Relaxed structures from a DFT study of N at the Σ11 (113)[1-10] symmetric tilt grain boundary in fcc Cu

They can include metastable forms and reference structures, such as a clean host or a free molecule. Learned potentials proposed many of the starting structures, and made any amorphous part.

A periodic cell (Cu176N), relaxed in r2SCAN with the first 24 atoms held:
177
Lattice="5.0567 -8.3857 0 5.0567 8.3857 0 0 0 24.0057" pbc="T T T"
Cu 5.689 -6.271 0
Cu 1.896 -2.078 0
Cu 4.424 -2.078 0
Cu 6.953 -2.078 0
Cu 3.16 2.115 0
Cu 5.689 2.115 0
Cu 8.217 2.115 0
Cu 4.424 6.308 0
Cu 3.16 -3.997 1.195
Cu 5.689 -3.997 1.195
Cu 1.896 0.196 1.195
Cu 4.425 0.196 1.195
Cu 6.953 0.196 1.195
Cu 9.481 0.196 1.195
Cu 3.16 4.389 1.195
Cu 5.689 4.389 1.195
Cu 3.16 -3.997 22.811
Cu 5.689 -3.997 22.811
Cu 1.896 0.196 22.811
Cu 4.425 0.196 22.811
Cu 6.953 0.196 22.811
Cu 9.481 0.196 22.811
Cu 3.16 4.389 22.811
Cu 5.689 4.389 22.811
Cu 4.427 -5.907 2.192
Cu 3.165 -1.717 2.2
Cu 5.688 -1.718 2.201
Cu 8.219 -1.715 2.194
Cu 1.9 2.477 2.191
Cu 4.427 2.478 2.195
Cu 6.955 2.478 2.193
Cu 5.691 6.671 2.193
Cu 4.429 -3.608 3.329
Cu 6.962 -3.609 3.314
Cu 0.638 0.581 3.312
Cu 3.166 0.582 3.313
Cu 5.689 0.584 3.313
Cu 8.219 0.583 3.314
Cu 4.43 4.777 3.315
Cu 6.955 4.777 3.316
Cu 5.706 -5.517 4.348
Cu 8.214 2.871 4.35
Cu 1.903 -1.325 4.356
Cu 4.431 -1.31 4.371
Cu 6.959 -1.322 4.356
Cu 3.171 2.868 4.355
Cu 5.691 2.87 4.357
Cu 4.431 7.055 4.358
Cu 1.917 0.962 5.443
Cu 6.943 0.966 5.446
Cu 9.487 0.953 5.432
Cu 3.156 -3.198 5.46
Cu 5.709 -3.199 5.458
Cu 4.429 0.976 5.46
Cu 3.172 5.161 5.456
Cu 5.694 5.161 5.456
Cu 4.435 -5.074 6.433
Cu 6.993 -5.125 6.507
Cu 0.644 -0.958 6.513
Cu 8.223 -0.954 6.514
Cu 3.167 -0.926 6.532
Cu 5.696 -0.924 6.532
Cu 4.432 3.255 6.525
Cu 6.93 3.264 6.512
Cu 5.782 -7.117 7.585
Cu 1.892 -2.827 7.625
Cu 4.435 -2.794 7.633
Cu 6.977 -2.829 7.625
Cu 3.187 1.346 7.632
Cu 5.674 1.349 7.633
Cu 8.132 1.274 7.592
Cu 4.435 5.537 7.62
N 4.433 -5.903 8.174
Cu 3.085 -4.671 8.728
Cu 5.786 -4.675 8.722
Cu 1.913 -0.579 8.698
Cu 4.429 -0.559 8.703
Cu 6.946 -0.577 8.697
Cu 9.486 -0.609 8.691
Cu 3.19 3.628 8.689
Cu 5.679 3.631 8.691
Cu 3.164 -2.453 9.836
Cu 5.703 -2.456 9.834
Cu 8.23 -2.486 9.815
Cu 1.933 1.713 9.837
Cu 4.433 1.719 9.822
Cu 6.932 1.715 9.842
Cu 5.697 5.902 9.815
Cu 4.43 -6.71 9.926
Cu 0.648 -0.227 10.84
Cu 3.165 -0.196 10.842
Cu 5.688 -0.196 10.842
Cu 8.207 -0.225 10.842
Cu 4.434 3.985 10.837
Cu 4.434 -4.368 10.866
Cu 6.982 -4.388 10.851
Cu 6.943 4.002 10.855
Cu 5.713 -6.319 12.047
Cu 1.91 -2.121 12.04
Cu 4.44 -2.108 12.037
Cu 6.969 -2.122 12.039
Cu 3.179 2.071 12.036
Cu 5.704 2.073 12.037
Cu 8.226 2.069 12.05
Cu 4.439 6.248 12.027
Cu 4.448 -4.396 13.236
Cu 6.973 -4.397 13.231
Cu 0.654 -0.207 13.23
Cu 3.182 -0.202 13.227
Cu 5.715 -0.201 13.227
Cu 8.244 -0.208 13.231
Cu 4.446 3.986 13.224
Cu 6.977 3.989 13.235
Cu 4.444 -6.672 14.244
Cu 3.179 -2.478 14.235
Cu 5.707 -2.476 14.235
Cu 8.237 -2.481 14.232
Cu 1.916 1.711 14.236
Cu 4.444 1.712 14.232
Cu 6.973 1.71 14.238
Cu 5.705 5.904 14.232
Cu 3.177 -4.77 15.357
Cu 5.708 -4.77 15.357
Cu 1.913 -0.577 15.356
Cu 4.442 -0.576 15.354
Cu 6.97 -0.578 15.357
Cu 9.498 -0.577 15.356
Cu 3.179 3.615 15.354
Cu 5.705 3.614 15.354
Cu 5.704 -7.053 16.402
Cu 1.908 -2.859 16.396
Cu 4.438 -2.86 16.396
Cu 6.968 -2.858 16.397
Cu 3.174 1.334 16.397
Cu 5.701 1.334 16.398
Cu 8.23 1.333 16.402
Cu 4.438 5.526 16.397
Cu 4.436 -5.152 17.495
Cu 6.965 -5.151 17.494
Cu 0.643 -0.959 17.496
Cu 3.172 -0.96 17.494
Cu 5.699 -0.959 17.494
Cu 8.229 -0.959 17.496
Cu 4.436 3.235 17.494
Cu 6.964 3.234 17.494
Cu 3.168 -3.244 18.546
Cu 5.697 -3.244 18.546
Cu 1.905 0.949 18.549
Cu 4.433 0.949 18.547
Cu 6.96 0.948 18.548
Cu 3.169 5.142 18.549
Cu 5.697 5.142 18.548
Cu 9.489 0.95 18.55
Cu 5.695 -5.536 19.645
Cu 1.902 -1.343 19.645
Cu 4.43 -1.344 19.644
Cu 6.959 -1.344 19.644
Cu 5.695 2.85 19.643
Cu 8.222 2.85 19.645
Cu 3.166 2.85 19.643
Cu 4.431 7.043 19.647
Cu 4.427 -3.625 20.685
Cu 6.956 -3.624 20.687
Cu 0.635 0.569 20.687
Cu 3.164 0.569 20.687
Cu 5.691 0.568 20.686
Cu 8.219 0.568 20.687
Cu 4.428 4.761 20.688
Cu 6.956 4.762 20.686
Cu 4.425 -5.916 21.809
Cu 3.162 -1.722 21.808
Cu 5.689 -1.722 21.808
Cu 8.217 -1.722 21.809
Cu 1.897 2.471 21.808
Cu 4.426 2.471 21.807
Cu 6.953 2.471 21.808
Cu 5.69 6.664 21.809

A periodic cell (Cu176N), relaxed in r2SCAN with the first 24 atoms held:
177
Lattice="5.0567 -8.3857 0 5.0567 8.3857 0 0 0 24.0057" pbc="T T T"
Cu 5.689 -6.271 0
Cu 1.896 -2.078 0
Cu 4.424 -2.078 0
Cu 6.953 -2.078 0
Cu 3.16 2.115 0
Cu 5.689 2.115 0
Cu 8.217 2.115 0
Cu 4.424 6.308 0
Cu 3.16 -3.997 1.195
Cu 5.689 -3.997 1.195
Cu 1.896 0.196 1.195
Cu 4.425 0.196 1.195
Cu 6.953 0.196 1.195
Cu 9.481 0.196 1.195
Cu 3.16 4.389 1.195
Cu 5.689 4.389 1.195
Cu 3.16 -3.997 22.811
Cu 5.689 -3.997 22.811
Cu 1.896 0.196 22.811
Cu 4.425 0.196 22.811
Cu 6.953 0.196 22.811
Cu 9.481 0.196 22.811
Cu 3.16 4.389 22.811
Cu 5.689 4.389 22.811
Cu 4.428 -5.909 2.196
Cu 3.164 -1.715 2.196
Cu 5.692 -1.716 2.198
Cu 8.22 -1.715 2.198
Cu 1.899 2.478 2.197
Cu 4.428 2.476 2.196
Cu 6.956 2.475 2.194
Cu 5.691 6.67 2.197
Cu 4.431 -3.609 3.317
Cu 6.959 -3.608 3.32
Cu 0.638 0.584 3.318
Cu 3.166 0.584 3.318
Cu 5.694 0.582 3.319
Cu 8.223 0.582 3.319
Cu 4.429 4.777 3.318
Cu 6.958 4.775 3.314
Cu 5.697 -5.514 4.358
Cu 1.906 -1.321 4.358
Cu 4.434 -1.32 4.36
Cu 6.962 -1.32 4.364
Cu 3.17 2.872 4.358
Cu 5.698 2.87 4.354
Cu 8.226 2.87 4.354
Cu 4.434 7.066 4.36
Cu 3.172 -3.215 5.448
Cu 5.703 5.171 5.448
Cu 5.702 -3.212 5.459
Cu 1.908 0.982 5.455
Cu 4.432 0.979 5.459
Cu 6.964 0.977 5.454
Cu 9.497 0.979 5.46
Cu 3.173 5.175 5.459
Cu 4.439 -5.118 6.502
Cu 6.97 -5.109 6.503
Cu 0.653 -0.919 6.505
Cu 3.172 -0.919 6.504
Cu 5.704 -0.923 6.514
Cu 8.233 -0.923 6.515
Cu 4.444 3.269 6.499
Cu 6.969 3.271 6.5
Cu 5.72 -7 7.62
Cu 1.918 -2.817 7.597
Cu 4.433 -2.814 7.593
Cu 6.975 -2.813 7.621
Cu 3.163 1.382 7.62
Cu 5.702 1.376 7.596
Cu 8.234 1.379 7.596
Cu 4.459 5.572 7.592
Cu 3.177 -4.734 8.646
Cu 5.69 -4.718 8.629
Cu 4.427 -0.52 8.64
Cu 9.519 -0.513 8.637
Cu 5.718 3.649 8.643
Cu 3.208 3.665 8.624
Cu 1.917 -0.53 8.664
Cu 6.972 -0.508 8.655
Cu 5.658 -2.355 9.741
Cu 8.301 -2.349 9.735
Cu 4.417 -6.648 9.765
Cu 3.172 -2.47 9.768
Cu 4.463 1.733 9.761
Cu 1.911 1.761 9.835
Cu 6.97 1.751 9.769
Cu 5.731 5.915 9.767
Cu 6.993 -4.079 10.627
Cu 4.422 -4.371 10.791
Cu 0.637 -0.259 10.797
Cu 3.191 -0.258 10.798
Cu 5.7 -0.148 10.81
Cu 8.242 -0.145 10.81
Cu 4.49 4.011 10.785
Cu 6.984 4 10.804
N 1.904 2.725 11.553
Cu 1.924 -2.153 12.009
Cu 4.461 -2.145 12.002
Cu 6.978 -2.029 11.992
Cu 5.781 2.082 12.014
Cu 8.163 2.083 12.012
Cu 4.442 6.235 12
Cu 5.438 -6.546 12.095
Cu 3.442 1.856 12.092
Cu 6.965 -4.436 13.11
Cu 4.401 -4.428 13.213
Cu 0.66 -0.306 13.244
Cu 3.193 -0.301 13.24
Cu 5.706 -0.198 13.203
Cu 8.265 -0.197 13.202
Cu 4.481 3.956 13.208
Cu 6.969 3.977 13.215
Cu 3.183 -2.527 14.237
Cu 5.716 -2.512 14.19
Cu 8.229 -2.512 14.188
Cu 1.919 1.65 14.245
Cu 6.977 1.697 14.246
Cu 5.704 5.856 14.237
Cu 4.422 -6.71 14.287
Cu 4.474 1.675 14.279
Cu 5.717 -4.79 15.311
Cu 6.975 -0.599 15.329
Cu 3.168 3.596 15.308
Cu 3.174 -4.796 15.363
Cu 1.919 -0.617 15.361
Cu 4.458 -0.615 15.356
Cu 9.492 -0.616 15.358
Cu 5.709 3.589 15.361
Cu 5.709 -7.076 16.4
Cu 1.912 -2.883 16.402
Cu 4.447 -2.884 16.389
Cu 6.969 -2.877 16.376
Cu 3.179 1.312 16.398
Cu 5.714 1.305 16.415
Cu 8.228 1.304 16.416
Cu 4.433 5.502 16.39
Cu 4.445 -5.168 17.482
Cu 6.967 -5.166 17.474
Cu 0.644 -0.98 17.497
Cu 3.178 -0.979 17.497
Cu 5.71 -0.982 17.491
Cu 8.227 -0.981 17.491
Cu 4.431 3.219 17.481
Cu 6.966 3.215 17.502
Cu 3.174 -3.26 18.546
Cu 5.701 -3.259 18.539
Cu 1.907 0.935 18.548
Cu 4.435 0.935 18.547
Cu 9.493 0.933 18.548
Cu 3.168 5.127 18.539
Cu 5.696 5.126 18.545
Cu 6.964 0.93 18.557
Cu 5.697 -5.546 19.637
Cu 1.903 -1.357 19.644
Cu 4.435 -1.355 19.643
Cu 6.961 -1.356 19.647
Cu 3.167 2.84 19.637
Cu 5.693 2.838 19.642
Cu 8.227 2.838 19.642
Cu 4.429 7.03 19.643
Cu 4.43 -3.634 20.683
Cu 6.957 -3.633 20.682
Cu 0.636 0.56 20.685
Cu 3.165 0.56 20.686
Cu 5.692 0.561 20.689
Cu 8.223 0.561 20.689
Cu 4.428 4.752 20.684
Cu 6.957 4.751 20.685
Cu 4.427 -5.917 21.808
Cu 3.162 -1.726 21.807
Cu 5.691 -1.727 21.809
Cu 8.218 -1.726 21.81
Cu 1.897 2.469 21.804
Cu 4.425 2.469 21.808
Cu 6.955 2.469 21.807
Cu 5.69 6.66 21.807

A periodic cell (Cu175N), relaxed in r2SCAN with the first 24 atoms held:
176
Lattice="5.0567 -8.3857 0 5.0567 8.3857 0 0 0 24.0057" pbc="T T T"
Cu 5.689 -6.271 0
Cu 1.896 -2.078 0
Cu 4.424 -2.078 0
Cu 6.953 -2.078 0
Cu 3.16 2.115 0
Cu 5.689 2.115 0
Cu 8.217 2.115 0
Cu 4.424 6.308 0
Cu 3.16 -3.997 1.195
Cu 5.689 -3.997 1.195
Cu 1.896 0.196 1.195
Cu 4.425 0.196 1.195
Cu 6.953 0.196 1.195
Cu 9.481 0.196 1.195
Cu 3.16 4.389 1.195
Cu 5.689 4.389 1.195
Cu 3.16 -3.997 22.811
Cu 5.689 -3.997 22.811
Cu 1.896 0.196 22.811
Cu 4.425 0.196 22.811
Cu 6.953 0.196 22.811
Cu 9.481 0.196 22.811
Cu 3.16 4.389 22.811
Cu 5.689 4.389 22.811
Cu 4.426 -5.914 2.203
Cu 3.163 -1.721 2.202
Cu 5.691 -1.72 2.203
Cu 8.219 -1.722 2.203
Cu 1.898 2.471 2.203
Cu 4.427 2.471 2.201
Cu 6.954 2.472 2.203
Cu 5.691 6.663 2.202
Cu 4.427 -3.622 3.324
Cu 6.955 -3.624 3.327
Cu 0.636 0.569 3.327
Cu 3.164 0.569 3.327
Cu 5.694 0.568 3.325
Cu 8.222 0.569 3.328
Cu 4.429 4.762 3.326
Cu 6.959 4.762 3.327
Cu 5.694 -5.535 4.372
Cu 1.902 -1.342 4.372
Cu 4.43 -1.344 4.374
Cu 6.961 -1.342 4.374
Cu 3.167 2.85 4.37
Cu 5.696 2.851 4.372
Cu 8.225 2.851 4.374
Cu 4.433 7.046 4.373
Cu 3.171 -3.242 5.472
Cu 5.695 -3.245 5.47
Cu 4.437 0.949 5.466
Cu 1.902 0.951 5.473
Cu 6.966 0.952 5.474
Cu 9.492 0.953 5.477
Cu 3.17 5.144 5.468
Cu 5.7 5.144 5.47
Cu 6.965 -5.152 6.526
Cu 4.438 -5.148 6.532
Cu 0.645 -0.958 6.532
Cu 3.168 -0.959 6.527
Cu 5.702 -0.958 6.526
Cu 8.231 -0.956 6.531
Cu 4.438 3.235 6.525
Cu 6.969 3.234 6.533
Cu 5.702 -7.047 7.641
Cu 1.914 -2.863 7.628
Cu 4.44 -2.856 7.629
Cu 6.963 -2.864 7.619
Cu 3.182 1.33 7.612
Cu 5.704 1.334 7.626
Cu 8.235 1.334 7.639
Cu 4.439 5.525 7.621
Cu 3.183 -4.772 8.687
Cu 5.707 -4.772 8.688
Cu 1.91 -0.575 8.68
Cu 4.438 -0.578 8.667
Cu 6.964 -0.581 8.675
Cu 9.501 -0.579 8.675
Cu 3.177 3.614 8.666
Cu 5.705 3.616 8.673
Cu 4.463 -6.648 9.821
Cu 3.171 -2.468 9.796
Cu 5.709 -2.476 9.796
Cu 8.232 -2.493 9.785
Cu 1.941 1.727 9.778
Cu 4.442 1.712 9.8
Cu 6.961 1.722 9.795
Cu 5.707 5.899 9.797
Cu 4.45 -4.355 10.809
Cu 6.961 -4.414 10.811
Cu 0.688 -0.193 10.789
Cu 3.181 -0.198 10.806
Cu 5.693 -0.207 10.805
Cu 8.193 -0.24 10.782
Cu 4.428 3.975 10.803
Cu 6.967 3.993 10.811
Cu 6.961 -2.158 12.003
Cu 1.924 -2.118 12.004
Cu 4.445 -2.112 12.003
N 9.489 0.661 11.993
Cu 3.154 2.067 12.003
Cu 5.712 2.075 12.004
Cu 8.268 2.172 12.008
Cu 4.444 6.172 12.003
Cu 4.461 -4.356 13.197
Cu 6.972 -4.412 13.195
Cu 0.691 -0.182 13.211
Cu 3.186 -0.196 13.198
Cu 5.7 -0.207 13.201
Cu 8.202 -0.238 13.224
Cu 4.436 3.977 13.205
Cu 6.976 3.995 13.196
Cu 4.464 -6.647 14.195
Cu 3.179 -2.467 14.21
Cu 5.717 -2.475 14.209
Cu 8.238 -2.492 14.225
Cu 1.942 1.729 14.225
Cu 4.444 1.714 14.207
Cu 6.963 1.722 14.216
Cu 5.711 5.903 14.206
Cu 3.186 -4.77 15.321
Cu 5.713 -4.768 15.32
Cu 1.915 -0.571 15.323
Cu 4.444 -0.575 15.338
Cu 6.97 -0.581 15.332
Cu 9.505 -0.577 15.33
Cu 3.181 3.615 15.341
Cu 5.708 3.618 15.335
Cu 5.705 -7.045 16.366
Cu 1.918 -2.86 16.375
Cu 4.444 -2.853 16.376
Cu 6.966 -2.862 16.389
Cu 3.184 1.331 16.393
Cu 5.707 1.335 16.381
Cu 8.238 1.335 16.369
Cu 4.443 5.527 16.385
Cu 6.968 -5.151 17.482
Cu 4.441 -5.145 17.474
Cu 0.648 -0.956 17.474
Cu 3.172 -0.957 17.478
Cu 5.705 -0.957 17.482
Cu 8.233 -0.956 17.477
Cu 4.442 3.236 17.483
Cu 6.972 3.236 17.474
Cu 3.174 -3.242 18.533
Cu 5.698 -3.244 18.537
Cu 4.438 0.949 18.54
Cu 1.904 0.952 18.533
Cu 6.968 0.954 18.531
Cu 9.494 0.953 18.53
Cu 3.172 5.144 18.538
Cu 5.703 5.144 18.535
Cu 5.697 -5.534 19.634
Cu 1.904 -1.341 19.634
Cu 4.432 -1.343 19.633
Cu 6.962 -1.341 19.632
Cu 3.17 2.851 19.636
Cu 5.7 2.851 19.634
Cu 8.227 2.852 19.631
Cu 4.434 7.045 19.633
Cu 4.429 -3.624 20.683
Cu 6.957 -3.624 20.68
Cu 0.636 0.569 20.679
Cu 3.164 0.568 20.678
Cu 5.696 0.57 20.679
Cu 8.222 0.569 20.677
Cu 4.429 4.761 20.68
Cu 6.96 4.762 20.679
Cu 4.427 -5.915 21.802
Cu 3.162 -1.721 21.804
Cu 5.692 -1.72 21.803
Cu 8.219 -1.721 21.802
Cu 1.899 2.471 21.803
Cu 4.428 2.469 21.804
Cu 6.956 2.471 21.803
Cu 5.691 6.664 21.803

A slab (Cu176N), relaxed in r2SCAN with the first 24 atoms held:
177
Lattice="5.0567 -8.3857 0 5.0567 8.3857 0 0 0 35.59" pbc="T T F"
Cu 3.157 -3.975 16.061
Cu 5.686 -3.975 16.061
Cu 1.893 0.218 16.061
Cu 4.422 0.218 16.061
Cu 6.95 0.218 16.061
Cu 9.479 0.218 16.061
Cu 3.157 4.411 16.061
Cu 5.686 4.411 16.061
Cu 5.686 -6.247 17.254
Cu 1.893 -2.054 17.254
Cu 4.422 -2.054 17.254
Cu 6.95 -2.054 17.254
Cu 3.158 2.139 17.254
Cu 5.686 2.139 17.254
Cu 8.214 2.139 17.254
Cu 4.422 6.332 17.254
Cu 3.157 -3.977 18.452
Cu 5.686 -3.977 18.452
Cu 1.893 0.216 18.452
Cu 4.422 0.216 18.452
Cu 6.95 0.216 18.452
Cu 9.479 0.216 18.452
Cu 3.157 4.409 18.452
Cu 5.686 4.409 18.452
Cu 4.448 -4.368 6.509
Cu 6.976 -4.368 6.508
Cu 0.655 -0.175 6.509
Cu 3.183 -0.175 6.508
Cu 5.711 -0.176 6.509
Cu 8.24 -0.175 6.51
Cu 4.447 4.018 6.508
Cu 6.976 4.018 6.509
Cu 4.448 -6.655 7.433
Cu 3.183 -2.462 7.433
Cu 5.712 -2.463 7.433
Cu 8.24 -2.463 7.433
Cu 1.919 1.731 7.432
Cu 4.447 1.73 7.433
Cu 6.976 1.731 7.434
Cu 5.712 5.923 7.433
Cu 3.181 -4.775 8.561
Cu 5.71 -4.774 8.561
Cu 1.917 -0.582 8.561
Cu 4.445 -0.582 8.561
Cu 6.973 -0.582 8.561
Cu 9.502 -0.582 8.561
Cu 3.181 3.611 8.561
Cu 5.709 3.611 8.561
Cu 5.707 -7.042 9.625
Cu 1.914 -2.85 9.625
Cu 4.443 -2.85 9.625
Cu 6.971 -2.85 9.626
Cu 3.178 1.343 9.625
Cu 5.706 1.343 9.625
Cu 8.235 1.343 9.626
Cu 4.442 5.536 9.625
Cu 4.439 -5.133 10.711
Cu 6.967 -5.133 10.71
Cu 0.647 -0.94 10.71
Cu 3.175 -0.94 10.71
Cu 5.703 -0.94 10.711
Cu 8.231 -0.94 10.711
Cu 4.439 3.253 10.71
Cu 6.967 3.253 10.711
Cu 3.17 -3.223 11.782
Cu 5.698 -3.223 11.783
Cu 1.906 0.969 11.784
Cu 4.433 0.969 11.782
Cu 6.962 0.97 11.783
Cu 9.491 0.969 11.782
Cu 3.17 5.162 11.783
Cu 5.698 5.162 11.782
Cu 5.694 -5.514 12.871
Cu 1.902 -1.322 12.871
Cu 4.43 -1.321 12.871
Cu 6.959 -1.321 12.872
Cu 3.166 2.872 12.871
Cu 5.694 2.871 12.872
Cu 8.223 2.871 12.872
Cu 4.431 7.064 12.871
Cu 4.426 -3.604 13.929
Cu 6.955 -3.604 13.929
Cu 0.634 0.589 13.929
Cu 3.163 0.589 13.929
Cu 5.69 0.589 13.928
Cu 8.22 0.589 13.928
Cu 4.427 4.782 13.929
Cu 6.955 4.781 13.927
Cu 4.425 -5.892 15.047
Cu 3.16 -1.7 15.046
Cu 5.689 -1.699 15.047
Cu 8.218 -1.699 15.047
Cu 1.896 2.493 15.045
Cu 4.424 2.494 15.047
Cu 6.953 2.493 15.047
Cu 5.69 6.686 15.046
Cu 4.427 -5.893 19.462
Cu 3.159 -1.702 19.464
Cu 5.688 -1.702 19.461
Cu 8.219 -1.701 19.46
Cu 1.897 2.491 19.463
Cu 4.423 2.492 19.463
Cu 6.953 2.491 19.46
Cu 5.689 6.684 19.464
Cu 4.43 -3.603 20.588
Cu 6.957 -3.604 20.584
Cu 0.636 0.587 20.584
Cu 3.165 0.588 20.584
Cu 5.694 0.587 20.587
Cu 8.222 0.588 20.585
Cu 4.427 4.78 20.589
Cu 6.957 4.78 20.589
Cu 5.699 -5.516 21.638
Cu 1.904 -1.32 21.64
Cu 4.431 -1.322 21.638
Cu 6.961 -1.324 21.633
Cu 3.166 2.87 21.639
Cu 5.695 2.869 21.631
Cu 8.226 2.87 21.631
Cu 4.433 7.062 21.639
Cu 3.172 -3.221 22.734
Cu 5.704 -3.226 22.734
Cu 1.907 0.969 22.731
Cu 4.434 0.968 22.728
Cu 6.964 0.967 22.733
Cu 9.495 0.968 22.728
Cu 3.17 5.16 22.734
Cu 5.7 5.164 22.734
Cu 4.441 -5.132 23.793
Cu 6.969 -5.131 23.808
Cu 0.645 -0.934 23.809
Cu 3.176 -0.934 23.81
Cu 5.701 -0.94 23.798
Cu 8.234 -0.94 23.797
Cu 4.44 3.254 23.793
Cu 6.969 3.251 23.785
Cu 5.707 -7.034 24.888
Cu 1.915 -2.845 24.884
Cu 4.446 -2.849 24.884
Cu 6.972 -2.845 24.887
Cu 5.701 1.343 24.882
Cu 8.239 1.343 24.881
Cu 3.179 1.351 24.888
Cu 4.44 5.539 24.883
Cu 3.181 -4.758 25.942
Cu 6.974 -0.566 25.949
Cu 5.712 3.626 25.944
Cu 5.709 -4.758 25.972
Cu 1.917 -0.562 25.971
Cu 4.441 -0.565 25.982
Cu 9.508 -0.563 25.983
Cu 3.185 3.627 25.972
Cu 4.437 -6.675 27.031
Cu 3.188 -2.483 27.027
Cu 5.715 -2.486 27.029
Cu 8.239 -2.485 27.029
Cu 1.919 1.706 27.038
Cu 4.458 1.708 27.031
Cu 6.977 1.693 27.02
Cu 5.71 5.903 27.028
Cu 4.431 -4.372 28.15
Cu 6.978 3.994 28.115
Cu 6.981 -4.341 28.16
Cu 0.619 -0.22 28.236
Cu 3.22 -0.225 28.233
Cu 5.723 -0.185 28.156
Cu 8.23 -0.184 28.154
Cu 4.471 4.014 28.151
Cu 5.635 -6.209 29.146
Cu 1.92 -2.193 29.096
Cu 4.483 -2.133 29.094
Cu 6.979 -2.079 29.101
N 1.922 0.878 29.122
Cu 5.734 2.114 29.086
Cu 8.226 2.117 29.086
Cu 3.268 2.174 29.146
Cu 4.416 6.253 29.093
